Relaxed structures from a DFT study of interstitial H near the interface of HfO2/SiO2 on Si(001)

They can include metastable forms and reference structures, such as a clean host or a free molecule. Learned potentials proposed many of the starting structures, and made any amorphous part.

A periodic cell (H5Hf33O130Si122, charge -1), relaxed in r2SCAN:
290
Lattice="10.8885 0 0 0 10.8885 0 1.0762 -0.3654 37.9438" pbc="T T T"
O 2.877 2.719 0.104
O 8.344 8.1 0.158
Si 9.482 9.262 0.241
Si 4.053 3.848 0.265
Si 1.614 1.727 0.4
Si 2.024 7.043 0.356
Si 4.125 9.378 0.397
Si 7.531 1.792 0.548
Si 7.222 6.966 0.477
Si 9.204 3.572 0.582
Si 0.266 8.145 1.522
Si 2.85 0.043 1.593
Si 5.697 2.776 1.632
Si 8.508 0.013 1.692
Si 3.052 5.457 1.698
Si 5.659 8.191 1.723
Si 0.126 2.762 1.834
Si 8.333 5.38 1.774
Si 4.297 1.371 2.957
Si 9.811 6.788 2.978
Si 1.557 9.523 2.983
Si 7.062 9.566 3.028
Si 6.955 4.096 3.14
Si 1.588 4.152 3.053
Si 4.371 6.795 3.107
Si 9.811 1.287 3.172
Si 5.659 0.021 4.365
Si 2.957 2.732 4.36
Si 8.378 2.698 4.423
Si 0.244 5.485 4.423
Si 2.945 8.18 4.369
Si 8.433 8.161 4.353
Si 5.674 5.46 4.516
Si 0.284 10.832 4.477
Si 4.319 9.534 5.746
Si 1.637 1.366 5.775
Si 7.013 1.354 5.768
Si 4.282 4.073 5.787
Si 9.765 4.083 5.759
Si 1.604 6.835 5.768
Si 7.088 6.829 5.788
Si 9.765 9.491 5.782
Si 2.985 0.009 7.143
Si 8.392 -0.011 7.106
Si 0.246 2.723 7.123
Si 5.668 2.72 7.124
Si 8.427 5.444 7.147
Si 2.943 5.459 7.128
Si 0.245 8.155 7.145
Si 5.696 8.185 7.125
Si 4.347 1.367 8.512
Si 9.752 1.352 8.47
Si 1.598 4.1 8.494
Si 7.032 4.075 8.481
Si 4.326 6.806 8.482
Si 9.787 6.802 8.516
Si 1.607 9.522 8.489
Si 7.062 9.536 8.501
Si 11.098 -0.028 9.826
Si 8.378 2.7 9.84
Si 2.986 2.755 9.841
Si 5.688 5.443 9.845
Si 5.715 0.008 9.865
Si 11.137 5.446 9.876
Si 2.984 8.175 9.855
Si 8.427 8.174 9.864
Si 1.611 1.339 11.101
Si 4.351 4.1 11.25
Si 9.725 4.078 11.177
Si 1.61 6.829 11.226
Si 7.046 6.813 11.193
Si 4.377 9.527 11.213
Si 7.059 1.342 11.272
Si 9.768 9.523 11.272
Si 11.098 2.651 12.418
Si 2.966 0.017 12.474
Si 5.704 2.717 12.63
Si 3.011 5.518 12.585
Si 8.387 5.459 12.557
Si 5.732 8.162 12.603
Si 11.192 8.21 12.629
Si 8.373 -0.051 12.678
Si 1.562 4.049 13.692
Si 4.311 1.316 13.919
Si 9.826 1.318 13.912
Si 9.768 6.829 13.921
Si 1.794 9.506 13.93
Si 7.053 4.102 13.989
Si 4.296 6.936 14.004
Si 7.021 9.486 14.128
Si 2.641 2.512 15.047
Si 10.962 5.186 15.055
Si 0.578 0.168 15.163
Si 8.761 2.966 15.16
Si 5.871 5.74 15.24
Si 5.138 10.428 15.225
Si 8.235 7.841 15.432
O 1.588 1.389 15.604
Si 3.519 8.63 15.571
O 9.872 4.082 15.672
O 7.091 6.719 15.722
H 0.855 5.801 16.151
O 3.044 3.346 16.392
O 8.18 2.219 16.501
H 5.547 0.049 16.57
H 4.483 8.074 16.619
O 11.086 10.355 16.611
O 5.147 5.342 16.653
O 2.264 8.644 16.724
O 8.844 8.108 16.952
Si 1.15 9.427 17.566
Si 2.581 3.424 17.932
O 6.464 3.538 17.948
Si 7.864 2.732 17.994
O 10.019 5.963 18.005
O 1.059 4.023 18.076
Si 5.31 4.661 18.088
Si 9.701 7.543 18.209
O 11.073 8.373 18.335
O 9.215 3.507 18.501
O 2.668 1.952 18.578
O 3.815 4.258 18.613
Si 10.489 4.534 18.63
O 1.885 10.321 18.713
O 7.488 1.5 18.952
O 5.929 5.604 19.266
Si 2.032 0.819 19.513
O 8.894 7.729 19.65
O 11.433 1.373 19.904
O 6.665 10.089 19.978
Si 7.532 0.562 20.243
O 10.704 4.768 20.215
O 9.122 0.266 20.465
Si 6.355 5.205 20.775
O 2.902 0.621 20.866
Si 10.376 1.068 21.056
O 7.799 4.554 21.077
Si 9.143 8.001 21.228
Hf 5.972 8.805 21.274
O 5.251 4.174 21.415
O 6.342 6.669 21.504
O 7.056 1.232 21.631
O 10.31 8.965 21.599
O 3.219 5.775 21.655
Hf 9.69 4.487 21.805
O 9.999 2.438 21.92
O 4.125 8.247 21.904
O 9.29 6.595 22.093
O 1.52 7.719 22.134
O 7.805 8.577 22.069
O 2.813 3.165 22.162
Si 3.859 4.382 22.175
O 11.044 0.303 22.326
Si 2.98 7.199 22.363
O 5.378 10.279 22.555
Hf 3.109 1.051 22.768
O 11.261 4.834 23.139
Hf 0.661 9.251 23.108
Hf 7.54 6.636 23.323
O 2.558 9.972 23.28
Hf 6.55 0.858 23.51
O 4.872 1.964 23.566
O 1.564 1.834 23.736
O 3.813 4.612 23.837
O 6.435 5.005 23.816
Hf 10.408 1.557 23.948
O 8.379 1.984 24.007
O 8.826 4.87 23.952
O 3.305 7.213 24.04
O 5.844 7.61 24.052
Hf 4.414 9.198 24.1
Hf 1.817 3.846 24.159
O 11.429 7.843 24.647
Hf 10.395 6.047 24.716
O 10.606 10.614 24.721
O 8.691 7.458 24.781
O 6.194 10.153 24.873
Hf 7.475 3.611 25.003
Hf 5.007 5.925 24.98
O 3.691 0.346 25.053
O 10.969 3.087 25.252
O 6.546 1.676 25.532
O 1.345 5.494 25.458
Hf 4.511 2.203 25.702
O 2.689 3.027 25.89
O 5.558 4.015 25.932
Hf 2.125 7.329 25.992
O 3.686 8.781 26.012
O 6.671 6.275 26.323
O 3.726 6.03 26.5
O 8.577 9.777 26.511
O 9.761 6.005 26.599
Hf 6.793 -0.235 26.734
O 1.431 0.784 26.838
Hf 8.269 7.59 26.771
Hf 10.497 10.428 26.773
O 7.968 3.76 26.898
O 1.253 9.128 26.856
Hf 2.997 10.48 26.888
O 9.901 1.46 27.021
Hf 0.916 2.724 27.141
O 4.663 0.901 27.344
O 6.465 8.828 27.543
Hf 6.483 4.918 27.886
O 9.945 7.952 28.011
O 1.917 6.913 28.059
O 7.241 1.138 28.176
O 10.365 3.919 28.191
O 2.214 3.803 28.308
Hf 8.852 2.5 28.364
O 4.878 3.678 28.461
Hf 3.351 5.484 28.483
O 7.998 6.174 28.544
Hf 9.931 5.861 28.736
O 5.198 6.4 28.837
O 2.75 9.724 28.853
O 10.597 10.342 28.861
Hf 11.697 8.518 28.962
Hf 5.574 1.882 29.192
O 0.906 1.875 29.339
O 7.278 3.472 29.395
Hf 5.742 8.338 29.375
O 5.385 10.493 29.653
O 3.704 1.511 29.887
O 11.046 6.942 30.1
Hf 2.339 2.979 30.186
O 9.257 1.883 30.259
O 2.881 5.121 30.371
O 7.359 8.213 30.354
Hf 3.578 10.367 30.509
Hf 10.88 0.496 30.57
O 9.521 4.665 30.731
O 4.383 8.476 30.876
O 0.905 9.365 30.871
O 5.834 2.5 31.226
Hf 7.91 3.246 31.382
O 1.924 0.858 31.595
O 1.04 3.689 31.644
Si 10.561 4.504 31.948
Si 7.694 8.409 31.923
O 3.49 3.386 32.055
O 7.056 4.931 32.062
Hf 11.149 7.87 32.125
O 2.379 7.214 32.246
O 9.156 7.848 32.181
O 9.865 0.095 32.262
O 7.446 9.956 32.299
Si 4.815 2.598 32.501
Hf 2.497 5.186 32.45
O 7.793 1.709 32.615
O 11.22 5.816 32.608
O 6.487 7.593 32.743
O 3.19 9.838 32.687
Si 8.393 0.249 32.91
O 4.239 1.116 32.868
O 4.712 5.947 32.932
Hf 4.04 7.954 32.945
Si 2.726 0.475 32.983
O 9.747 3.591 33.053
Si 6.362 5.94 33.082
O 5.431 3.31 33.832
O 11.182 8.72 33.912
O 1.909 0.776 34.305
O 2.427 5.201 34.409
O 8.251 0.066 34.532
O 7.176 5.838 34.492
Si 9.972 3.438 34.717
O 3.401 7.62 34.8
O 11.498 2.882 35.052
O 8.775 2.51 35.239
O 9.247 7.467 35.219
O 3.477 2.539 35.307
O 9.628 4.915 35.263
Si 10.744 8.139 35.347
Si 1.947 1.955 35.434
Si 5.105 2.795 35.364
Si 2.431 6.454 35.431
O 6.189 1.564 35.505
Si 8.475 6.061 35.46
Si 7.802 1.24 35.55
O 11.81 6.977 35.708
O 5.441 3.805 36.597
O 10.808 9.224 36.582
O 1.865 1.265 36.895
O 2.865 5.889 36.89
O 8.158 0.778 37.044
O 7.861 5.994 36.959
H 5.849 9.583 37.127
H 10.76 3.626 37.193
O 4.124 7.874 37.854

A periodic cell (H5Hf33O130Si122, net moment 1 μB), relaxed in r2SCAN:
290
Lattice="10.8885 0 0 0 10.8885 0 1.0762 -0.3654 37.9438" pbc="T T T"
O 2.866 2.73 0.121
O 8.33 8.113 0.175
Si 9.473 9.27 0.24
Si 4.045 3.856 0.264
Si 1.602 1.735 0.397
Si 2.016 7.05 0.353
Si 4.117 9.388 0.394
Si 7.523 1.8 0.544
Si 7.212 6.972 0.475
Si 9.195 3.58 0.581
Si 0.256 8.149 1.519
Si 2.84 0.053 1.59
Si 5.688 2.782 1.63
Si 8.498 0.022 1.692
Si 3.042 5.465 1.697
Si 5.647 8.198 1.722
Si 0.115 2.768 1.833
Si 8.322 5.386 1.774
Si 4.286 1.378 2.954
Si 9.8 6.795 2.976
Si 1.545 9.531 2.976
Si 7.05 9.574 3.026
Si 6.942 4.103 3.136
Si 1.576 4.16 3.05
Si 4.358 6.804 3.106
Si 9.799 1.295 3.172
Si 8.42 8.167 4.349
Si 5.644 0.026 4.363
Si 2.944 2.74 4.356
Si 8.364 2.706 4.419
Si 0.23 5.491 4.421
Si 2.928 8.189 4.364
Si 5.662 5.467 4.512
Si 0.274 10.837 4.471
Si 4.301 9.539 5.744
Si 1.623 1.372 5.769
Si 6.998 1.362 5.762
Si 4.268 4.082 5.783
Si 9.749 4.09 5.755
Si 1.586 6.846 5.765
Si 7.075 6.835 5.785
Si 9.754 9.499 5.776
Si 2.969 0.016 7.141
Si 8.381 -0.002 7.094
Si 0.23 2.727 7.114
Si 5.653 2.728 7.119
Si 8.41 5.448 7.145
Si 2.93 5.474 7.119
Si 0.224 8.16 7.146
Si 5.678 8.187 7.121
Si 4.333 1.375 8.506
Si 9.733 1.362 8.463
Si 1.581 4.114 8.471
Si 7.016 4.078 8.479
Si 4.316 6.807 8.487
Si 9.763 6.807 8.52
Si 1.59 9.528 8.486
Si 7.047 9.544 8.482
Si 5.72 0.024 9.849
Si 11.071 -0.028 9.818
Si 8.362 2.708 9.84
Si 2.971 2.78 9.816
Si 5.668 5.432 9.853
Si 11.121 5.443 9.866
Si 2.97 8.187 9.853
Si 8.384 8.176 9.859
Si 1.582 1.381 11.062
Si 9.705 4.088 11.177
Si 1.605 6.82 11.208
Si 7.014 6.808 11.205
Si 4.397 9.54 11.197
Si 7.047 1.349 11.277
Si 4.331 4.084 11.261
Si 9.721 9.531 11.259
Si 2.966 0.056 12.369
Si 11.064 2.647 12.416
Si 5.709 2.724 12.642
Si 2.981 5.5 12.586
Si 8.385 5.481 12.563
Si 5.698 8.156 12.62
Si 11.127 8.171 12.569
Si 8.344 -0.048 12.694
Si 1.544 4.022 13.68
Si 1.689 9.604 13.733
Si 9.798 1.322 13.926
Si 9.77 6.816 13.941
Si 7.057 4.135 13.983
Si 4.265 6.892 14.037
Si 7.014 9.451 14.139
Si 4.67 1.592 14.448
Si 0.583 0.186 15.149
Si 2.635 2.55 15.092
Si 10.974 5.17 15.07
Si 8.744 2.977 15.183
Si 3.272 8.737 15.208
Si 5.872 5.744 15.297
Si 5.111 10.301 15.282
H 5.492 2.264 15.532
Si 8.252 7.836 15.457
O 1.613 1.375 15.589
O 9.873 4.079 15.676
O 7.076 6.747 15.766
H 0.879 5.78 16.159
O 2.911 3.452 16.416
O 8.183 2.221 16.519
O 11.208 10.249 16.546
O 5.122 5.379 16.7
O 2.476 8.627 16.674
H 5.435 10.532 16.723
O 8.899 8.128 16.948
Si 1.285 9.363 17.525
O 6.455 3.544 17.93
Si 7.85 2.729 18.018
Si 2.545 3.431 17.983
O 10.001 5.943 17.976
Si 5.299 4.655 18.125
O 1.03 4.015 18.155
Si 9.769 7.534 18.194
O 11.212 8.269 18.231
O 2.656 1.927 18.547
O 9.196 3.503 18.528
O 3.809 4.234 18.643
Si 10.459 4.542 18.674
O 1.979 10.275 18.668
O 7.459 1.493 18.956
O 5.929 5.597 19.286
Si 2.061 0.778 19.501
O 8.989 7.767 19.628
O 11.44 1.277 19.867
O 6.653 10.081 19.977
O 10.669 4.827 20.239
Si 7.524 0.551 20.25
O 9.118 0.258 20.45
Si 6.362 5.207 20.801
O 2.924 0.608 20.853
Si 10.385 1.043 21.044
O 7.801 4.545 21.085
Si 9.175 8.009 21.226
Hf 5.977 8.815 21.307
O 5.257 4.174 21.426
O 6.359 6.679 21.507
O 7.061 1.226 21.635
O 10.342 8.972 21.598
O 3.228 5.776 21.657
Hf 9.681 4.477 21.841
O 10.025 2.433 21.88
O 4.125 8.248 21.877
O 9.295 6.6 22.082
O 1.528 7.714 22.148
O 7.833 8.589 22.053
O 2.825 3.161 22.157
Si 3.864 4.383 22.184
O 11.05 0.301 22.325
Si 2.992 7.202 22.366
O 5.372 10.296 22.568
Hf 3.129 1.052 22.769
O 11.269 4.828 23.147
Hf 0.677 9.252 23.123
Hf 7.559 6.657 23.332
O 2.571 9.976 23.278
Hf 6.561 0.867 23.523
O 4.881 1.972 23.571
O 1.579 1.83 23.732
O 3.82 4.616 23.842
O 6.449 5.024 23.813
Hf 10.423 1.557 23.945
O 8.838 4.885 23.95
O 8.395 2.004 23.991
O 3.326 7.223 24.041
O 5.858 7.633 24.038
Hf 4.419 9.214 24.121
Hf 1.826 3.845 24.169
Hf 10.412 6.052 24.728
O 11.445 7.847 24.659
O 10.617 10.621 24.724
O 8.711 7.471 24.784
O 6.207 10.164 24.88
Hf 7.483 3.623 25.006
Hf 5.019 5.938 24.978
O 3.702 0.347 25.054
O 10.982 3.083 25.253
O 6.564 1.688 25.532
O 1.36 5.496 25.463
Hf 4.522 2.211 25.709
O 2.7 3.026 25.895
O 5.568 4.024 25.924
Hf 2.139 7.331 26.005
O 3.699 8.786 26.024
O 6.683 6.285 26.316
O 3.741 6.036 26.502
O 8.588 9.784 26.515
O 9.771 6.008 26.602
Hf 6.804 -0.231 26.745
O 1.441 0.788 26.842
Hf 8.281 7.6 26.778
Hf 10.507 10.435 26.781
O 7.978 3.77 26.899
O 1.265 9.134 26.862
Hf 3.006 10.487 26.899
O 9.909 1.466 27.029
Hf 0.923 2.728 27.151
O 4.676 0.907 27.344
O 6.479 8.831 27.547
Hf 6.492 4.929 27.885
O 9.956 7.957 28.014
O 1.928 6.917 28.064
O 7.25 1.147 28.179
O 10.373 3.926 28.194
O 2.224 3.805 28.313
Hf 8.86 2.508 28.37
O 4.888 3.684 28.451
Hf 3.363 5.485 28.487
O 8.006 6.184 28.543
Hf 9.938 5.867 28.743
O 5.208 6.404 28.839
O 2.757 9.732 28.86
O 10.604 10.346 28.865
Hf 11.706 8.524 28.969
Hf 5.582 1.892 29.194
O 0.91 1.879 29.34
O 7.283 3.482 29.396
Hf 5.751 8.342 29.38
O 5.394 10.498 29.651
O 3.713 1.518 29.888
O 11.054 6.948 30.105
Hf 2.343 2.982 30.192
O 9.262 1.891 30.264
O 2.891 5.124 30.374
O 7.367 8.216 30.359
Hf 3.591 10.374 30.513
Hf 10.885 0.501 30.575
O 9.524 4.674 30.733
O 4.392 8.483 30.881
O 0.907 9.373 30.876
O 5.838 2.509 31.228
Hf 7.914 3.254 31.386
O 1.929 0.868 31.596
O 1.042 3.698 31.646
Si 7.697 8.415 31.928
Si 10.563 4.513 31.95
O 3.491 3.39 32.061
O 7.059 4.937 32.066
Hf 11.152 7.877 32.128
O 2.382 7.221 32.248
O 9.159 7.854 32.191
O 9.868 0.103 32.266
O 7.448 9.963 32.301
Si 4.818 2.605 32.502
Hf 2.501 5.193 32.451
O 7.795 1.717 32.621
O 11.222 5.824 32.614
O 6.489 7.599 32.747
O 3.193 9.845 32.689
Si 8.395 0.256 32.911
O 4.244 1.122 32.873
O 4.712 5.953 32.935
Hf 4.043 7.961 32.947
Si 2.73 0.483 32.983
O 9.748 3.6 33.055
Si 6.363 5.947 33.083
O 5.431 3.318 33.835
O 11.186 8.726 33.919
O 1.911 0.784 34.306
O 2.426 5.206 34.413
O 8.251 0.071 34.534
O 7.175 5.843 34.496
Si 9.971 3.445 34.715
O 3.402 7.626 34.806
O 11.497 2.89 35.057
O 8.776 2.517 35.246
O 9.247 7.473 35.229
O 3.476 2.545 35.317
O 9.627 4.92 35.27
Si 10.745 8.144 35.349
Si 1.945 1.963 35.431
Si 5.104 2.801 35.363
Si 2.431 6.461 35.43
Si 7.802 1.247 35.547
O 6.188 1.572 35.512
Si 8.475 6.066 35.459
O 11.812 6.986 35.721
O 5.436 3.811 36.603
O 10.801 9.23 36.588
O 1.857 1.274 36.896
O 2.864 5.892 36.893
O 8.154 0.784 37.045
O 7.857 5.999 36.961
H 5.843 9.594 37.127
H 10.759 3.639 37.197
O 4.113 7.886 37.862

A periodic cell (H5Hf33O130Si122, net moment 1 μB), relaxed in r2SCAN:
290
Lattice="10.8885 0 0 0 10.8885 0 1.0762 -0.3654 37.9438" pbc="T T T"
O 2.859 2.727 0.119
O 8.322 8.111 0.172
Si 9.465 9.267 0.237
Si 4.037 3.853 0.263
Si 1.595 1.732 0.395
Si 2.007 7.046 0.35
Si 4.107 9.385 0.392
Si 7.516 1.797 0.542
Si 7.204 6.97 0.472
Si 9.187 3.578 0.579
Si 0.247 8.146 1.517
Si 2.831 0.049 1.589
Si 5.68 2.779 1.628
Si 8.489 0.019 1.689
Si 3.033 5.462 1.696
Si 5.638 8.195 1.719
Si 0.106 2.765 1.831
Si 8.313 5.383 1.772
Si 4.277 1.376 2.952
Si 1.566 4.157 3.048
Si 9.79 6.793 2.973
Si 1.534 9.528 2.975
Si 7.039 9.573 3.023
Si 6.932 4.101 3.135
Si 4.347 6.803 3.105
Si 9.789 1.293 3.171
Si 8.409 8.165 4.346
Si 5.635 0.027 4.362
Si 2.934 2.737 4.354
Si 8.354 2.704 4.419
Si 0.219 5.489 4.419
Si 2.916 8.188 4.364
Si 5.65 5.465 4.51
Si 0.262 10.835 4.471
Si 4.288 9.544 5.742
Si 1.612 1.37 5.767
Si 6.987 1.362 5.764
Si 4.257 4.079 5.781
Si 9.738 4.09 5.755
Si 1.574 6.842 5.764
Si 7.062 6.834 5.782
Si 9.74 9.496 5.774
Si 2.958 0.02 7.144
Si 8.366 -0.007 7.096
Si 0.219 2.725 7.112
Si 5.643 2.731 7.121
Si 8.397 5.448 7.143
Si 2.916 5.465 7.119
Si 0.212 8.159 7.144
Si 5.661 8.188 7.114
Si 4.32 1.385 8.512
Si 9.724 1.358 8.459
Si 1.568 4.105 8.479
Si 7.003 4.084 8.485
Si 4.298 6.806 8.476
Si 9.749 6.806 8.516
Si 1.577 9.527 8.482
Si 7.023 9.543 8.482
Si 11.067 -0.022 9.817
Si 8.353 2.703 9.835
Si 2.96 2.782 9.84
Si 2.955 8.177 9.844
Si 5.694 0.022 9.853
Si 5.653 5.45 9.854
Si 11.104 5.44 9.863
Si 8.364 8.172 9.852
Si 1.578 1.359 11.081
Si 9.696 4.078 11.174
Si 1.582 6.82 11.203
Si 6.998 6.817 11.216
Si 4.361 9.528 11.188
Si 9.7 9.536 11.236
Si 7.031 1.354 11.27
Si 4.316 4.123 11.276
Si 2.965 0.035 12.432
Si 11.079 2.658 12.418
Si 5.674 2.72 12.639
Si 8.349 5.45 12.557
Si 2.959 5.541 12.621
Si 5.697 8.194 12.626
Si 11.092 8.167 12.555
Si 8.345 -0.038 12.68
Si 1.534 4.042 13.712
Si 1.634 9.562 13.746
Si 4.279 1.306 13.922
Si 9.813 1.316 13.906
Si 9.731 6.807 13.921
Si 7.025 4.099 14
Si 4.257 6.977 14.049
Si 7.024 9.495 14.151
Si 2.627 2.508 15.06
Si 10.939 5.182 15.07
Si 0.565 0.162 15.182
Si 8.743 2.956 15.183
Si 5.854 5.748 15.275
Si 5.199 10.509 15.292
Si 8.238 7.836 15.449
O 1.589 1.363 15.602
O 9.847 4.081 15.676
O 7.068 6.739 15.742
Si 3.818 8.6 15.826
H 0.837 5.812 16.153
O 3.045 3.328 16.399
O 8.185 2.184 16.51
H 5.643 0.196 16.596
O 2.382 8.742 16.637
O 11.12 10.306 16.606
O 5.122 5.353 16.676
H 4.712 8.028 16.882
O 8.89 8.092 16.944
Si 1.219 9.409 17.551
Si 2.585 3.392 17.948
O 6.478 3.541 17.897
Si 7.864 2.713 18.006
O 10.022 5.92 17.988
O 1.064 3.991 18.072
Si 5.315 4.643 18.104
Si 9.761 7.508 18.193
O 11.188 8.268 18.233
O 9.225 3.473 18.499
O 2.674 1.91 18.565
O 3.824 4.222 18.621
Si 10.496 4.503 18.643
O 1.924 10.284 18.713
O 7.453 1.497 18.962
O 5.942 5.582 19.269
Si 2.053 0.789 19.532
O 8.977 7.743 19.625
O 11.447 1.327 19.898
O 6.663 10.076 19.976
O 10.719 4.755 20.215
Si 7.531 0.548 20.251
O 9.128 0.264 20.437
Si 6.375 5.198 20.787
O 2.924 0.6 20.873
Si 10.381 1.053 21.055
O 7.819 4.542 21.065
Si 9.181 8 21.218
Hf 5.986 8.807 21.303
O 5.27 4.168 21.419
O 6.369 6.67 21.494
O 7.072 1.215 21.641
O 10.35 8.963 21.578
O 3.238 5.767 21.653
Hf 9.705 4.477 21.82
O 10.013 2.43 21.904
O 4.133 8.241 21.873
O 9.309 6.59 22.072
O 1.535 7.706 22.14
O 7.842 8.579 22.05
O 2.838 3.153 22.161
Si 3.877 4.375 22.181
O 11.038 0.293 22.33
Si 2.998 7.194 22.36
O 5.381 10.285 22.567
Hf 3.135 1.046 22.788
O 11.28 4.826 23.137
Hf 0.679 9.243 23.114
Hf 7.567 6.644 23.322
O 2.571 9.964 23.28
Hf 6.566 0.856 23.528
O 4.892 1.969 23.575
O 1.577 1.826 23.73
O 3.829 4.611 23.839
O 6.456 5.016 23.809
O 8.847 4.872 23.94
Hf 10.422 1.55 23.955
O 8.395 1.988 24.002
O 3.331 7.216 24.035
O 5.865 7.623 24.028
Hf 4.425 9.201 24.114
Hf 1.834 3.84 24.164
O 11.447 7.837 24.649
Hf 10.415 6.041 24.723
O 10.621 10.609 24.724
O 8.715 7.458 24.777
O 6.206 10.154 24.883
O 3.702 0.347 25.047
Hf 7.49 3.614 25.002
Hf 5.026 5.931 24.974
O 10.985 3.085 25.25
O 6.566 1.678 25.539
O 1.366 5.49 25.458
Hf 4.529 2.207 25.713
O 2.704 3.021 25.89
O 5.574 4.02 25.92
Hf 2.143 7.325 25.998
O 3.702 8.781 26.017
O 6.686 6.279 26.313
O 3.746 6.031 26.497
O 8.589 9.775 26.511
O 9.775 6.001 26.598
Hf 6.805 -0.239 26.747
O 1.442 0.783 26.837
Hf 8.284 7.592 26.773
Hf 10.508 10.426 26.778
O 7.982 3.763 26.895
O 1.267 9.127 26.857
Hf 3.006 10.481 26.892
O 9.91 1.459 27.02
Hf 0.926 2.722 27.147
O 4.677 0.895 27.343
O 6.48 8.822 27.546
Hf 6.495 4.921 27.881
O 9.96 7.951 28.009
O 1.931 6.91 28.059
O 7.253 1.137 28.181
O 10.376 3.919 28.192
O 2.227 3.798 28.308
Hf 8.862 2.5 28.366
O 4.891 3.672 28.442
Hf 3.365 5.478 28.481
O 8.009 6.177 28.538
Hf 9.941 5.86 28.739
O 5.21 6.394 28.836
O 2.759 9.726 28.854
O 10.606 10.34 28.862
Hf 0.821 8.518 28.964
Hf 5.584 1.883 29.194
O 0.912 1.873 29.336
O 7.286 3.475 29.392
Hf 5.751 8.334 29.377
O 5.395 10.491 29.65
O 3.713 1.512 29.886
O 11.056 6.942 30.101
Hf 2.343 2.976 30.189
O 9.265 1.886 30.26
O 2.892 5.119 30.368
O 7.366 8.208 30.356
Hf 3.589 10.368 30.509
Hf 10.886 0.496 30.572
O 9.524 4.67 30.729
O 4.389 8.476 30.877
O 0.911 9.367 30.872
O 5.838 2.505 31.226
Hf 7.915 3.249 31.382
O 1.93 0.863 31.593
O 1.042 3.693 31.642
Si 10.564 4.509 31.947
Si 7.698 8.409 31.925
O 3.491 3.386 32.058
O 7.059 4.932 32.062
Hf 11.152 7.872 32.124
O 2.382 7.216 32.245
O 9.159 7.848 32.186
O 9.868 0.096 32.263
O 7.448 9.957 32.297
Hf 2.501 5.189 32.447
Si 4.818 2.601 32.5
O 7.796 1.712 32.615
O 11.222 5.82 32.61
O 6.488 7.594 32.744
O 3.194 9.841 32.686
Si 8.395 0.25 32.907
O 4.245 1.119 32.871
O 4.711 5.948 32.931
Hf 4.042 7.957 32.945
Si 2.73 0.478 32.981
O 9.747 3.596 33.051
Si 6.361 5.941 33.079
O 5.429 3.315 33.833
O 11.183 8.722 33.915
O 1.91 0.78 34.302
O 2.423 5.201 34.408
O 8.249 0.068 34.531
O 7.172 5.838 34.493
Si 9.968 3.441 34.712
O 3.4 7.621 34.802
O 11.494 2.886 35.054
O 8.773 2.514 35.241
O 9.243 7.469 35.225
O 3.473 2.541 35.314
O 9.624 4.916 35.266
Si 10.741 8.14 35.345
Si 1.942 1.959 35.428
Si 5.101 2.797 35.361
Si 2.428 6.456 35.426
Si 7.798 1.243 35.543
O 6.185 1.569 35.508
Si 8.471 6.062 35.456
O 11.808 6.982 35.716
O 5.431 3.807 36.601
O 10.796 9.226 36.584
O 1.853 1.27 36.893
O 2.858 5.888 36.889
O 8.149 0.781 37.042
O 7.853 5.995 36.958
H 5.834 9.591 37.126
H 10.752 3.636 37.194
O 4.103 7.883 37.859
